Relaxed point defects in Cu2BeGeS4 (I-42m)

Each is one defect in a periodic cell, named by the atoms that it adds and removes. Nearby atoms may have rearranged, and its site needn't be the most stable one. Unless it was free, the lattice is the bulk crystal's, which may come from another functional.

One Cu vacancy (Be16Cu31Ge16S64, charge -1), relaxed in r2SCAN+rVV10:
127
Lattice="10.1086 10.1086 0 -10.1086 10.1086 0 0 10.1086 10.6266" pbc="T T T"
Ge 2.493 2.56 0.026
Be -5.038 5.042 0.005
Be 0.034 5.008 0.022
Ge -2.514 7.573 0.012
Ge 2.529 7.572 0
Ge 7.588 7.594 0.001
Be -5.064 10.113 0.005
Be 0.004 10.098 0.001
Be 5.066 10.103 0.003
Be 10.084 10.144 0.02
Ge 2.534 12.636 0
Ge 7.622 12.606 0.018
Be -5.056 15.157 0.002
Be 0.003 15.161 0.001
Ge 2.522 17.704 0.013
S 1.152 3.767 1.312
S -1.203 6.245 1.279
S 3.839 6.252 1.282
S -3.849 8.894 1.278
S 1.211 8.89 1.282
S 6.278 8.905 1.29
S -6.281 11.318 1.272
S -1.21 11.31 1.275
S 3.851 11.316 1.278
S 8.962 11.391 1.297
S -3.846 13.947 1.284
S 1.211 13.95 1.282
S 6.288 13.948 1.272
S -1.205 16.373 1.277
S 3.85 16.368 1.274
S 1.211 19.022 1.286
Cu 2.485 5.02 2.618
Cu 5.045 7.59 2.649
Cu 7.625 10.16 2.621
Cu -0.006 7.577 2.662
Cu -2.541 10.114 2.66
Cu 2.522 10.114 2.658
Cu -5.078 12.642 2.656
Cu -0.012 12.642 2.658
Cu 5.069 12.646 2.653
Cu 7.623 15.121 2.693
Cu -2.536 15.173 2.657
Cu 2.526 15.169 2.661
Cu -0.007 17.711 2.659
Cu 5.045 17.696 2.667
Cu 2.487 20.27 2.7
S 1.314 6.352 4.036
S -1.319 8.791 4.037
S 3.735 8.79 4.043
S -3.744 11.43 4.033
S 1.317 11.428 4.033
S 6.39 11.431 4.03
S -6.388 13.846 4.038
S -1.32 13.85 4.041
S 3.745 13.844 4.038
S 8.875 13.783 4.004
S -3.739 16.486 4.035
S 1.318 16.485 4.03
S 6.381 16.467 4.023
S -1.313 18.922 4.045
S 3.729 18.911 4.034
S 1.247 21.597 4.014
Ge 0.002 10.107 5.314
Ge 5.071 10.12 5.301
Be -2.527 12.629 5.314
Be 2.537 12.631 5.313
Be 7.631 12.662 5.29
Ge 10.085 15.124 5.288
Ge -5.06 15.155 5.303
Ge 0.007 15.169 5.314
Ge 5.071 15.162 5.314
Be -7.587 17.669 5.308
Be -2.514 17.697 5.307
Be 2.532 17.691 5.313
Be 7.585 17.675 5.311
Ge 5.049 20.221 5.315
Ge 0.037 20.256 5.294
Be 2.494 22.71 5.298
S 1.32 8.783 6.586
S -1.318 11.42 6.593
S 3.741 11.419 6.591
S -3.738 13.84 6.586
S 1.321 13.84 6.586
S 6.378 13.834 6.584
S -6.37 16.473 6.593
S -1.319 16.476 6.593
S 3.742 16.475 6.588
S 8.792 16.473 6.587
S -3.737 18.894 6.586
S 1.319 18.89 6.586
S 6.371 18.894 6.582
S -1.317 21.524 6.595
S 3.735 21.534 6.594
S 1.319 23.954 6.592
Cu 2.516 10.117 7.969
Cu -0.009 12.643 7.975
Cu 5.045 12.644 7.973
Cu -2.539 15.168 7.971
Cu 2.522 15.171 7.972
Cu 7.568 15.171 7.969
Cu -5.065 17.697 7.971
Cu -0.006 17.696 7.973
Cu 5.047 17.697 7.973
Cu 10.094 17.696 7.97
Cu -2.536 20.223 7.969
Cu 2.517 20.221 7.97
Cu 7.566 20.223 7.974
Cu -0.009 22.751 7.969
Cu 5.045 22.751 7.974
Cu 2.511 25.282 7.973
S -1.218 13.957 9.345
S -6.269 19.01 9.348
S -1.214 19.007 9.348
S 8.9 19.014 9.348
S -1.212 24.065 9.348
S 3.842 24.068 9.348
S 1.214 11.322 9.351
S 3.842 13.954 9.354
S -3.846 16.379 9.354
S 1.204 16.369 9.356
S 6.263 16.378 9.36
S 3.842 19.007 9.353
S -3.848 21.427 9.354
S 1.207 21.428 9.356
S 6.258 21.431 9.356
S 1.207 26.49 9.358
Ge -2.526 22.747 10.625
